Relaxed structures from a DFT study of these cases:
- bis(cyclopentadienyl)ruthenium adsorbed on a full inhibitor layer of pyridine (bound by pyridine → pyridine*; 2.5 per nm²) on bare Ru(0001)
- the reaction RuCp2 → C10H9Ru* + H* (by C-H scission; RuCp2 = bis(cyclopentadienyl)ruthenium) at a full inhibitor layer of pyridine (bound by pyridine → pyridine*; 2.5 per nm²) on bare Ru(0001)
- bis(cyclopentadienyl)ruthenium adsorbed on a full inhibitor layer of pyridine (bound by pyridine → pyridine*; 2.5 per nm²), less one molecule per cell, on bare Ru(0001)
- the reaction RuCp2 → C10H9Ru* + H* (by C-H scission; RuCp2 = bis(cyclopentadienyl)ruthenium) at a full inhibitor layer of pyridine (bound by pyridine → pyridine*; 2.5 per nm²), less one molecule per cell, on bare Ru(0001)

They can include metastable forms and reference structures, such as a clean host or a free molecule. Learned potentials proposed many of the starting structures, and made any amorphous part.

A slab (C30H30N4Ru101), relaxed in r2SCAN+rVV10 with the first 50 atoms held:
165
Lattice="13.485 0 0 -6.7425 11.6784 0 0 0 27.5" pbc="T T F"
Ru 0 1.557 6
Ru 2.697 1.557 6
Ru 5.394 1.557 6
Ru 8.091 1.557 6
Ru 10.788 1.557 6
Ru -1.349 3.893 6
Ru 1.348 3.893 6
Ru 4.045 3.893 6
Ru 6.742 3.893 6
Ru 9.439 3.893 6
Ru -2.697 6.229 6
Ru 0 6.229 6
Ru 2.697 6.229 6
Ru 5.394 6.229 6
Ru 8.091 6.229 6
Ru -4.046 8.564 6
Ru -1.349 8.564 6
Ru 1.348 8.564 6
Ru 4.045 8.564 6
Ru 6.742 8.564 6
Ru -5.394 10.9 6
Ru -2.697 10.9 6
Ru 0 10.9 6
Ru 2.697 10.9 6
Ru 5.394 10.9 6
Ru 1.348 0.779 8.126
Ru 4.045 0.779 8.126
Ru 6.742 0.779 8.126
Ru 9.439 0.779 8.126
Ru 12.136 0.779 8.126
Ru 0 3.114 8.126
Ru 2.697 3.114 8.126
Ru 5.394 3.114 8.126
Ru 8.091 3.114 8.126
Ru 10.788 3.114 8.126
Ru -1.349 5.45 8.126
Ru 1.348 5.45 8.126
Ru 4.045 5.45 8.126
Ru 6.742 5.45 8.126
Ru 9.439 5.45 8.126
Ru -2.697 7.786 8.126
Ru 0 7.786 8.126
Ru 2.697 7.786 8.126
Ru 5.394 7.786 8.126
Ru 8.091 7.786 8.126
Ru -4.046 10.121 8.126
Ru -1.349 10.121 8.126
Ru 1.348 10.121 8.126
Ru 4.045 10.121 8.126
Ru 6.742 10.121 8.126
Ru -0.002 1.546 10.239
Ru 2.705 1.551 10.231
Ru 5.388 1.555 10.242
Ru 8.097 1.568 10.238
Ru 10.796 1.563 10.242
Ru -1.358 3.884 10.236
Ru -2.716 6.231 10.239
Ru 0.009 6.22 10.226
Ru 2.693 6.213 10.24
Ru 5.39 6.231 10.235
Ru 1.349 8.572 10.247
Ru 4.054 8.559 10.235
Ru 6.735 8.561 10.247
Ru 2.685 10.891 10.237
Ru 1.346 3.896 10.253
Ru 4.037 3.89 10.261
Ru 6.752 3.879 10.255
Ru 9.442 3.883 10.252
Ru 8.078 6.228 10.262
Ru -4.047 8.569 10.258
Ru -1.361 8.561 10.253
Ru -5.384 10.886 10.258
Ru -2.696 10.905 10.265
Ru 0.002 10.881 10.251
Ru 5.403 10.889 10.263
Ru 6.788 0.715 12.332
Ru 1.369 0.772 12.267
Ru 9.461 0.803 12.267
Ru 12.179 0.765 12.274
Ru 0.001 3.045 12.329
Ru 2.699 3.125 12.277
Ru 5.377 3.169 12.342
Ru 4.017 5.441 12.275
Ru 9.39 5.435 12.275
Ru -1.392 5.461 12.31
Ru 6.715 5.464 12.278
Ru 2.645 7.723 12.314
Ru -2.706 7.756 12.337
Ru -0.004 7.788 12.263
Ru -1.3 10.078 12.285
Ru 4.069 10.167 12.343
Ru 6.759 10.172 12.288
Ru 4.065 0.808 12.382
Ru 8.062 3.108 12.379
Ru 10.8 3.086 12.376
Ru 1.326 5.4 12.369
Ru 5.37 7.778 12.365
Ru 8.082 7.76 12.392
Ru 1.394 10.07 12.363
Ru -4.054 10.162 12.411
N 0.569 5.005 14.343
C 5.997 0.52 14.405
N 4.733 1.123 14.408
C 7.267 2.683 14.439
C -1.958 3.444 14.448
C 0.546 3.613 14.416
C -0.689 5.614 14.396
C 3.594 7.436 14.395
C 9.078 7.375 14.426
N -3.051 7.733 14.426
N 4.801 8.119 14.396
C -2.77 9.068 14.442
C 2.172 9.504 14.427
C 4.675 9.51 14.424
C 7.233 1.226 14.468
C 4.763 2.511 14.451
C -0.637 2.828 14.477
C 5.943 3.301 14.497
C -1.916 4.898 14.457
C 2.308 8.045 14.465
C 8.019 8.314 14.527
C -5.119 9.721 14.492
C 3.444 10.213 14.495
C -3.75 10.1 14.564
H 1.486 3.167 14.728
H 8.89 6.348 14.736
H 3.676 6.384 14.665
H -0.693 6.656 14.708
H -1.73 9.303 14.67
H 5.572 10.032 14.743
H -0.749 11.16 14.728
H 8.103 0.697 14.848
H -0.544 1.807 14.833
H 3.823 2.962 14.756
H -2.77 5.444 14.83
H -5.853 10.45 14.822
H 5.858 4.319 14.868
H 1.498 7.44 14.859
H 7.056 8.009 14.922
H -3.442 11.072 14.924
H 3.462 11.227 14.883
H 10.749 2.97 15.045
H 8.057 3.167 15.014
H 1.347 9.924 15.006
H 1.923 1.151 15.425
H 2.852 4.731 15.645
C 1.929 1.115 16.508
C 2.85 4.64 16.721
H 4.051 0.571 16.944
H -0.182 1.621 17.081
H 4.956 4.06 17.228
H 0.731 5.149 17.21
C 3.063 0.793 17.317
C 0.819 1.352 17.378
C 3.955 4.294 17.558
C 1.714 4.869 17.555
Ru 2.384 2.806 17.807
C 2.654 0.829 18.684
C 1.269 1.174 18.723
C 3.5 4.311 18.912
C 2.116 4.665 18.91
H 3.283 0.632 19.538
H 0.666 1.282 19.611
H 4.098 4.096 19.784
H 1.486 4.764 19.78

A slab (C30H30N4Ru101), relaxed in r2SCAN+rVV10 with the first 50 atoms held:
165
Lattice="13.485 0 0 -6.7425 11.6784 0 0 0 27.5" pbc="T T F"
Ru 0 1.557 6
Ru 2.697 1.557 6
Ru 5.394 1.557 6
Ru 8.091 1.557 6
Ru 10.788 1.557 6
Ru -1.349 3.893 6
Ru 1.348 3.893 6
Ru 4.045 3.893 6
Ru 6.742 3.893 6
Ru 9.439 3.893 6
Ru -2.697 6.229 6
Ru 0 6.229 6
Ru 2.697 6.229 6
Ru 5.394 6.229 6
Ru 8.091 6.229 6
Ru -4.046 8.564 6
Ru -1.349 8.564 6
Ru 1.348 8.564 6
Ru 4.045 8.564 6
Ru 6.742 8.564 6
Ru -5.394 10.9 6
Ru -2.697 10.9 6
Ru 0 10.9 6
Ru 2.697 10.9 6
Ru 5.394 10.9 6
Ru 1.348 0.779 8.126
Ru 4.045 0.779 8.126
Ru 6.742 0.779 8.126
Ru 9.439 0.779 8.126
Ru 12.136 0.779 8.126
Ru 0 3.114 8.126
Ru 2.697 3.114 8.126
Ru 5.394 3.114 8.126
Ru 8.091 3.114 8.126
Ru 10.788 3.114 8.126
Ru -1.349 5.45 8.126
Ru 1.348 5.45 8.126
Ru 4.045 5.45 8.126
Ru 6.742 5.45 8.126
Ru 9.439 5.45 8.126
Ru -2.697 7.786 8.126
Ru 0 7.786 8.126
Ru 2.697 7.786 8.126
Ru 5.394 7.786 8.126
Ru 8.091 7.786 8.126
Ru -4.046 10.121 8.126
Ru -1.349 10.121 8.126
Ru 1.348 10.121 8.126
Ru 4.045 10.121 8.126
Ru 6.742 10.121 8.126
Ru -0.004 1.545 10.241
Ru 2.705 1.551 10.233
Ru 5.389 1.556 10.245
Ru 8.101 1.565 10.235
Ru 10.795 1.56 10.24
Ru -1.358 3.882 10.235
Ru -2.715 6.23 10.238
Ru 0.011 6.222 10.222
Ru 5.39 6.225 10.237
Ru -1.361 8.559 10.247
Ru 1.353 8.567 10.25
Ru 4.049 8.561 10.235
Ru 6.747 8.564 10.242
Ru 2.692 10.888 10.243
Ru 1.345 3.898 10.252
Ru 4.033 3.896 10.261
Ru 6.754 3.881 10.252
Ru 9.443 3.883 10.253
Ru 2.693 6.227 10.253
Ru 8.082 6.229 10.259
Ru -4.046 8.571 10.259
Ru -5.389 10.887 10.26
Ru -2.695 10.908 10.261
Ru -0.004 10.886 10.257
Ru 5.395 10.885 10.271
Ru 6.785 0.717 12.333
Ru 1.368 0.772 12.268
Ru 9.467 0.801 12.271
Ru 12.164 0.762 12.281
Ru 0.001 3.043 12.327
Ru 2.695 3.127 12.276
Ru 5.372 3.179 12.341
Ru 4.02 5.447 12.288
Ru 9.394 5.437 12.275
Ru -1.39 5.455 12.307
Ru 6.737 5.451 12.278
Ru -2.694 7.758 12.332
Ru -0.009 7.783 12.261
Ru 5.4 7.768 12.32
Ru -1.305 10.077 12.282
Ru 1.35 10.093 12.309
Ru 6.756 10.171 12.29
Ru 4.065 0.814 12.386
Ru 8.067 3.1 12.374
Ru 10.8 3.086 12.377
Ru 1.317 5.401 12.366
Ru 2.632 7.752 12.367
Ru 8.094 7.767 12.391
Ru 4.047 10.146 12.369
Ru -4.065 10.163 12.419
C 3.851 7.195 14.343
C 6.02 0.557 14.413
N 4.759 1.167 14.405
C 4.797 2.556 14.447
C 7.306 2.712 14.439
C -1.953 3.449 14.446
C 0.552 3.604 14.414
N 0.583 4.997 14.35
C -0.672 5.612 14.395
C 9.143 7.387 14.425
N -2.985 7.728 14.423
N 5.029 7.92 14.39
C -2.686 9.06 14.431
C 2.446 9.199 14.429
C 4.898 9.303 14.424
C 7.26 1.255 14.47
C -0.636 2.826 14.473
C 5.984 3.338 14.488
C -1.903 4.903 14.454
C 2.552 7.768 14.514
C 8.098 8.338 14.528
C -5.024 9.744 14.508
C 3.655 9.984 14.518
H 3.977 6.13 14.57
C -3.651 10.104 14.564
H 1.489 3.152 14.726
H 8.941 6.362 14.732
H -0.668 6.655 14.705
H -1.641 9.279 14.656
H 1.506 9.66 14.742
H 5.794 9.83 14.732
H -0.735 11.2 14.744
H 8.128 0.72 14.847
H -0.548 1.803 14.827
H 3.862 3.013 14.763
H -2.753 5.452 14.831
H 5.909 4.356 14.863
H 1.75 7.156 14.912
H 7.141 8.027 14.932
H -5.742 10.479 14.859
H 3.621 10.979 14.946
H -3.328 11.073 14.918
H 10.754 2.98 15.047
H 8.092 3.189 15.026
H 2.028 1.153 15.407
H 2.771 4.775 15.675
C 2.022 1.107 16.49
C 2.779 4.667 16.749
H 4.159 0.643 16.945
H -0.115 1.52 17.044
H 4.909 4.171 17.242
H 0.64 5.078 17.25
C 3.159 0.823 17.309
C 0.894 1.289 17.351
C 3.9 4.358 17.579
C 1.636 4.835 17.589
Ru 2.393 2.801 17.812
C 2.734 0.829 18.672
C 1.335 1.117 18.699
C 3.449 4.336 18.935
C 2.051 4.631 18.94
H 3.36 0.648 19.533
H 0.718 1.19 19.581
H 4.058 4.135 19.802
H 1.42 4.691 19.813

A slab (C30H30N4Ru101), relaxed in r2SCAN+rVV10 with the first 50 atoms held:
165
Lattice="13.485 0 0 -6.7425 11.6784 0 0 0 27.5" pbc="T T F"
Ru 0 1.557 6
Ru 2.697 1.557 6
Ru 5.394 1.557 6
Ru 8.091 1.557 6
Ru 10.788 1.557 6
Ru -1.349 3.893 6
Ru 1.348 3.893 6
Ru 4.045 3.893 6
Ru 6.742 3.893 6
Ru 9.439 3.893 6
Ru -2.697 6.229 6
Ru 0 6.229 6
Ru 2.697 6.229 6
Ru 5.394 6.229 6
Ru 8.091 6.229 6
Ru -4.046 8.564 6
Ru -1.349 8.564 6
Ru 1.348 8.564 6
Ru 4.045 8.564 6
Ru 6.742 8.564 6
Ru -5.394 10.9 6
Ru -2.697 10.9 6
Ru 0 10.9 6
Ru 2.697 10.9 6
Ru 5.394 10.9 6
Ru 1.348 0.779 8.126
Ru 4.045 0.779 8.126
Ru 6.742 0.779 8.126
Ru 9.439 0.779 8.126
Ru 12.136 0.779 8.126
Ru 0 3.114 8.126
Ru 2.697 3.114 8.126
Ru 5.394 3.114 8.126
Ru 8.091 3.114 8.126
Ru 10.788 3.114 8.126
Ru -1.349 5.45 8.126
Ru 1.348 5.45 8.126
Ru 4.045 5.45 8.126
Ru 6.742 5.45 8.126
Ru 9.439 5.45 8.126
Ru -2.697 7.786 8.126
Ru 0 7.786 8.126
Ru 2.697 7.786 8.126
Ru 5.394 7.786 8.126
Ru 8.091 7.786 8.126
Ru -4.046 10.121 8.126
Ru -1.349 10.121 8.126
Ru 1.348 10.121 8.126
Ru 4.045 10.121 8.126
Ru 6.742 10.121 8.126
Ru -0.013 1.54 10.211
Ru 2.687 1.548 10.238
Ru 10.779 1.568 10.219
Ru -1.361 3.892 10.236
Ru 1.357 3.886 10.224
Ru 6.744 3.885 10.242
Ru 9.453 3.895 10.245
Ru 0.004 6.238 10.221
Ru 8.088 6.222 10.247
Ru 1.348 8.573 10.243
Ru 4.05 8.567 10.243
Ru 6.743 8.555 10.229
Ru 5.404 1.551 10.261
Ru 8.089 1.562 10.256
Ru 4.051 3.89 10.264
Ru -2.704 6.236 10.266
Ru 2.699 6.226 10.254
Ru 5.39 6.227 10.253
Ru -4.039 8.561 10.271
Ru -1.356 8.561 10.256
Ru -5.398 10.895 10.274
Ru -2.695 10.891 10.254
Ru 0 10.902 10.265
Ru 2.699 10.887 10.252
Ru 5.385 10.882 10.26
Ru 6.759 0.735 12.315
Ru 4.039 0.767 12.319
Ru 9.484 0.792 12.272
Ru 12.126 0.762 12.276
Ru 0.029 3.044 12.28
Ru 2.69 3.119 12.274
Ru 5.385 3.097 12.318
Ru 1.334 5.416 12.315
Ru 4.014 5.433 12.281
Ru -1.368 5.454 12.325
Ru 9.433 5.456 12.283
Ru -0.004 7.81 12.267
Ru 8.083 7.776 12.269
Ru -4.045 10.108 12.322
Ru -1.299 10.119 12.283
Ru 6.735 10.088 12.298
Ru 1.329 10.157 12.316
Ru 1.391 0.73 12.373
Ru 8.171 3.099 12.407
Ru 10.862 3.09 12.381
Ru 6.741 5.458 12.351
Ru -2.711 7.81 12.404
Ru 2.668 7.753 12.353
Ru 5.412 7.768 12.359
Ru 4.014 10.149 12.398
H 6.724 11.653 13.328
C 2.453 0.254 14.089
C 6.779 2.413 14.341
C 0.822 3.582 14.312
C -0.395 2.843 14.411
N 5.636 3.186 14.402
C -1.697 3.497 14.423
C 8.256 4.356 14.434
C 5.81 4.558 14.423
N 0.906 4.976 14.354
C -0.329 5.604 14.379
C 3.646 7.303 14.388
N 4.969 7.77 14.445
C 2.715 9.577 14.425
H 6.61 1.345 14.543
C 8.098 2.936 14.538
C -1.595 4.954 14.459
C 7.076 5.197 14.495
C 2.505 8.149 14.483
C 5.124 9.131 14.471
H 3.8 2.039 14.608
H 1.745 3.066 14.592
H 8.777 7.279 14.631
N -2.739 7.88 14.563
C 4.052 10.073 14.556
H -0.31 1.816 14.737
H 4.934 5.108 14.74
H 3.501 6.267 14.685
H -0.269 6.642 14.674
H -0.836 8.649 14.748
H 6.128 9.476 14.721
H -5.074 9.881 14.683
H 1.889 10.235 14.706
C 3.529 1.002 14.757
H 9.205 4.782 14.752
C -4.325 10.653 14.814
H 8.875 2.302 14.947
H -2.4 5.513 14.913
H 7.11 6.182 14.944
H 1.586 7.753 14.899
H 4.245 11.064 14.948
H 11.025 3.041 15.059
C -3.827 7.457 15.244
C -1.657 8.194 15.302
C 4.119 0.2 15.787
C -3.31 10.636 15.824
Ru 2.042 0.492 16.333
H 4.932 0.503 16.43
H 12.585 0.843 16.523
H -3.134 9.841 16.526
C -3.834 7.224 16.606
C -1.571 7.957 16.666
H 0.622 3.045 16.88
C 0.012 0.903 17.097
H 8.743 6.864 17.073
H -0.649 8.194 17.182
C 0.811 2.068 17.295
C -2.668 7.438 17.338
C -6.13 11.503 17.816
H 6.984 10.491 17.871
C 1.905 1.718 18.137
H -2.628 7.23 18.4
C 1.785 0.33 18.462
H 2.688 2.383 18.466
H -4.28 11.44 19.081

A slab (C25H25N3Ru101), relaxed in r2SCAN+rVV10 with the first 50 atoms held:
154
Lattice="13.485 0 0 -6.7425 11.6784 0 0 0 25" pbc="T T F"
Ru 0 1.557 6
Ru 2.697 1.557 6
Ru 5.394 1.557 6
Ru 8.091 1.557 6
Ru 10.788 1.557 6
Ru -1.349 3.893 6
Ru 1.348 3.893 6
Ru 4.045 3.893 6
Ru 6.742 3.893 6
Ru 9.439 3.893 6
Ru -2.697 6.229 6
Ru 0 6.229 6
Ru 2.697 6.229 6
Ru 5.394 6.229 6
Ru 8.091 6.229 6
Ru -4.046 8.564 6
Ru -1.349 8.564 6
Ru 1.348 8.564 6
Ru 4.045 8.564 6
Ru 6.742 8.564 6
Ru -5.394 10.9 6
Ru -2.697 10.9 6
Ru 0 10.9 6
Ru 2.697 10.9 6
Ru 5.394 10.9 6
Ru 1.348 0.779 8.126
Ru 4.045 0.779 8.126
Ru 6.742 0.779 8.126
Ru 9.439 0.779 8.126
Ru 12.136 0.779 8.126
Ru 0 3.114 8.126
Ru 2.697 3.114 8.126
Ru 5.394 3.114 8.126
Ru 8.091 3.114 8.126
Ru 10.788 3.114 8.126
Ru -1.349 5.45 8.126
Ru 1.348 5.45 8.126
Ru 4.045 5.45 8.126
Ru 6.742 5.45 8.126
Ru 9.439 5.45 8.126
Ru -2.697 7.786 8.126
Ru 0 7.786 8.126
Ru 2.697 7.786 8.126
Ru 5.394 7.786 8.126
Ru 8.091 7.786 8.126
Ru -4.046 10.121 8.126
Ru -1.349 10.121 8.126
Ru 1.348 10.121 8.126
Ru 4.045 10.121 8.126
Ru 6.742 10.121 8.126
Ru -0.004 1.543 10.242
Ru 2.699 1.551 10.235
Ru 10.791 1.565 10.247
Ru -1.356 3.878 10.239
Ru 1.349 3.894 10.236
Ru 4.031 3.903 10.227
Ru 6.748 3.876 10.242
Ru 9.458 3.887 10.244
Ru -2.714 6.228 10.237
Ru 0.012 6.224 10.222
Ru 2.694 6.226 10.25
Ru 5.389 6.223 10.243
Ru -4.046 8.567 10.249
Ru -1.354 8.574 10.248
Ru 4.05 8.561 10.234
Ru 6.753 8.561 10.243
Ru 2.69 10.89 10.249
Ru 5.399 1.552 10.254
Ru 8.084 1.566 10.261
Ru 8.084 6.226 10.262
Ru 1.351 8.575 10.252
Ru -5.389 10.884 10.256
Ru -2.684 10.903 10.254
Ru 0.001 10.91 10.264
Ru 5.394 10.884 10.269
Ru 1.373 0.771 12.267
Ru 4.027 0.818 12.302
Ru 9.472 0.794 12.287
Ru 12.153 0.757 12.283
Ru 0.016 3.041 12.327
Ru 2.733 3.097 12.275
Ru 5.396 3.11 12.289
Ru 8.094 3.134 12.335
Ru 1.321 5.402 12.345
Ru 4.034 5.406 12.285
Ru 6.733 5.399 12.296
Ru 9.406 5.419 12.277
Ru -1.385 5.452 12.311
Ru -2.677 7.777 12.309
Ru -0.005 7.78 12.262
Ru 5.41 7.751 12.315
Ru -1.317 10.102 12.309
Ru 1.332 10.094 12.305
Ru 4.041 10.131 12.347
Ru 6.761 10.168 12.29
Ru 10.812 3.101 12.389
Ru 2.639 7.764 12.376
Ru 8.104 7.766 12.38
Ru -4.06 10.176 12.428
Ru 6.741 0.841 12.551
H 0.432 11.356 13.821
C 3.858 7.067 14.3
C -1.85 3.51 14.446
C 0.661 3.638 14.411
N 0.714 5.032 14.367
C -0.536 5.655 14.39
C -4.204 7.431 14.409
N 5.087 7.716 14.389
N -2.874 7.847 14.394
C 5.044 9.091 14.417
C -2.652 9.204 14.373
Ru 6.506 2.557 14.495
C -0.536 2.872 14.482
C -1.777 4.967 14.461
H 3.905 5.993 14.514
C 2.605 7.722 14.519
C 8.177 8.313 14.516
C 2.598 9.148 14.451
C -5.027 9.741 14.5
C 3.851 9.857 14.495
H -1.612 9.492 14.567
C -3.676 10.181 14.566
C 7.229 0.557 14.734
H 9.412 1.18 14.674
H 1.603 3.163 14.684
H 6.331 5.605 14.696
H 9.137 6.392 14.702
H -0.525 6.705 14.681
H 5.969 9.569 14.709
H 1.698 9.675 14.767
H -5.785 10.435 14.848
H -0.46 1.854 14.853
H -2.61 5.528 14.858
H 1.773 7.155 14.918
H 3.89 10.841 14.938
H -3.417 11.166 14.936
H 7.26 7.943 14.959
H 10.856 3.056 15.059
C 8.62 0.66 15.214
H 4.149 4.111 15.305
C 6.325 4.669 15.251
C 5.164 3.915 15.614
H 8.486 4.349 15.77
H -1.256 11.25 15.785
C -0.209 11.512 15.816
C 7.457 4.038 15.861
C 8.709 0.108 16.461
C 5.571 2.865 16.489
C 6.981 2.951 16.642
C 0.671 11.271 16.831
H 4.927 2.128 16.942
H 9.588 0.086 17.092
H 7.597 2.252 17.184
H 0.438 10.796 17.776

A slab (C25H25N3Ru101), relaxed in r2SCAN+rVV10 with the first 50 atoms held:
154
Lattice="13.485 0 0 -6.7425 11.6784 0 0 0 25" pbc="T T F"
Ru 0 1.557 6
Ru 2.697 1.557 6
Ru 5.394 1.557 6
Ru 8.091 1.557 6
Ru 10.788 1.557 6
Ru -1.349 3.893 6
Ru 1.348 3.893 6
Ru 4.045 3.893 6
Ru 6.742 3.893 6
Ru 9.439 3.893 6
Ru -2.697 6.229 6
Ru 0 6.229 6
Ru 2.697 6.229 6
Ru 5.394 6.229 6
Ru 8.091 6.229 6
Ru -4.046 8.564 6
Ru -1.349 8.564 6
Ru 1.348 8.564 6
Ru 4.045 8.564 6
Ru 6.742 8.564 6
Ru -5.394 10.9 6
Ru -2.697 10.9 6
Ru 0 10.9 6
Ru 2.697 10.9 6
Ru 5.394 10.9 6
Ru 1.348 0.779 8.126
Ru 4.045 0.779 8.126
Ru 6.742 0.779 8.126
Ru 9.439 0.779 8.126
Ru 12.136 0.779 8.126
Ru 0 3.114 8.126
Ru 2.697 3.114 8.126
Ru 5.394 3.114 8.126
Ru 8.091 3.114 8.126
Ru 10.788 3.114 8.126
Ru -1.349 5.45 8.126
Ru 1.348 5.45 8.126
Ru 4.045 5.45 8.126
Ru 6.742 5.45 8.126
Ru 9.439 5.45 8.126
Ru -2.697 7.786 8.126
Ru 0 7.786 8.126
Ru 2.697 7.786 8.126
Ru 5.394 7.786 8.126
Ru 8.091 7.786 8.126
Ru -4.046 10.121 8.126
Ru -1.349 10.121 8.126
Ru 1.348 10.121 8.126
Ru 4.045 10.121 8.126
Ru 6.742 10.121 8.126
Ru -0.004 1.543 10.242
Ru 2.699 1.55 10.235
Ru 10.791 1.564 10.248
Ru -1.356 3.878 10.239
Ru 1.349 3.895 10.235
Ru 4.031 3.902 10.226
Ru 6.749 3.877 10.243
Ru 9.457 3.886 10.245
Ru -2.714 6.228 10.237
Ru 0.013 6.224 10.221
Ru 2.694 6.226 10.25
Ru 5.389 6.223 10.242
Ru -4.046 8.568 10.249
Ru -1.355 8.573 10.247
Ru 4.05 8.56 10.234
Ru 6.753 8.56 10.243
Ru 2.69 10.89 10.249
Ru 5.397 1.553 10.255
Ru 8.084 1.566 10.261
Ru 8.084 6.227 10.262
Ru 1.351 8.574 10.252
Ru -5.39 10.884 10.256
Ru -2.684 10.903 10.255
Ru 0.001 10.91 10.265
Ru 5.394 10.884 10.269
Ru 1.371 0.77 12.267
Ru 4.026 0.818 12.303
Ru 9.47 0.793 12.29
Ru 12.155 0.758 12.283
Ru 0.015 3.042 12.327
Ru 2.733 3.097 12.275
Ru 5.397 3.114 12.289
Ru 8.093 3.135 12.334
Ru 1.322 5.402 12.345
Ru 4.034 5.405 12.285
Ru 6.734 5.401 12.294
Ru 9.405 5.42 12.277
Ru -1.385 5.452 12.311
Ru -2.677 7.777 12.308
Ru -0.005 7.779 12.262
Ru 5.41 7.751 12.316
Ru -1.317 10.101 12.309
Ru 1.332 10.093 12.305
Ru 4.042 10.13 12.345
Ru 6.762 10.167 12.29
Ru 10.813 3.102 12.388
Ru 2.64 7.763 12.376
Ru 8.103 7.767 12.38
Ru -4.06 10.176 12.429
Ru 6.742 0.841 12.546
H 0.433 11.354 13.807
C 3.857 7.066 14.301
C -1.852 3.508 14.446
C 0.659 3.637 14.41
N 0.712 5.03 14.367
C -0.537 5.653 14.39
C -4.199 7.432 14.409
N 5.088 7.712 14.39
N -2.871 7.849 14.393
C 5.05 9.087 14.413
C -2.651 9.208 14.367
C 2.603 9.153 14.447
Ru 6.481 2.55 14.498
C -0.537 2.87 14.481
C -1.778 4.966 14.46
H 3.9 5.993 14.518
C 2.606 7.726 14.519
C 8.18 8.312 14.515
C -5.026 9.741 14.5
C 3.859 9.857 14.491
H 9.409 1.224 14.645
H -1.61 9.496 14.558
C -3.676 10.184 14.565
C 7.238 0.561 14.722
H 1.602 3.162 14.681
H 6.305 5.59 14.705
H 9.143 6.393 14.701
H -0.526 6.704 14.681
H 5.976 9.563 14.706
H 1.706 9.682 14.765
H -5.784 10.434 14.85
H -0.46 1.852 14.852
H -2.612 5.526 14.857
H 1.772 7.164 14.92
H 3.902 10.841 14.934
H -3.417 11.168 14.936
H 7.263 7.94 14.958
H 10.856 3.056 15.064
C 8.632 0.681 15.187
H 4.126 4.096 15.321
C 6.301 4.655 15.259
C 5.142 3.9 15.625
H 8.464 4.337 15.772
H -1.22 11.223 15.786
C -0.177 11.502 15.808
C 7.436 4.025 15.867
C 8.743 0.123 16.43
C 5.553 2.849 16.497
C 6.963 2.937 16.647
C 0.717 11.266 16.812
H 4.911 2.112 16.954
H 9.629 0.113 17.052
H 7.581 2.238 17.188
H 0.502 10.783 17.756
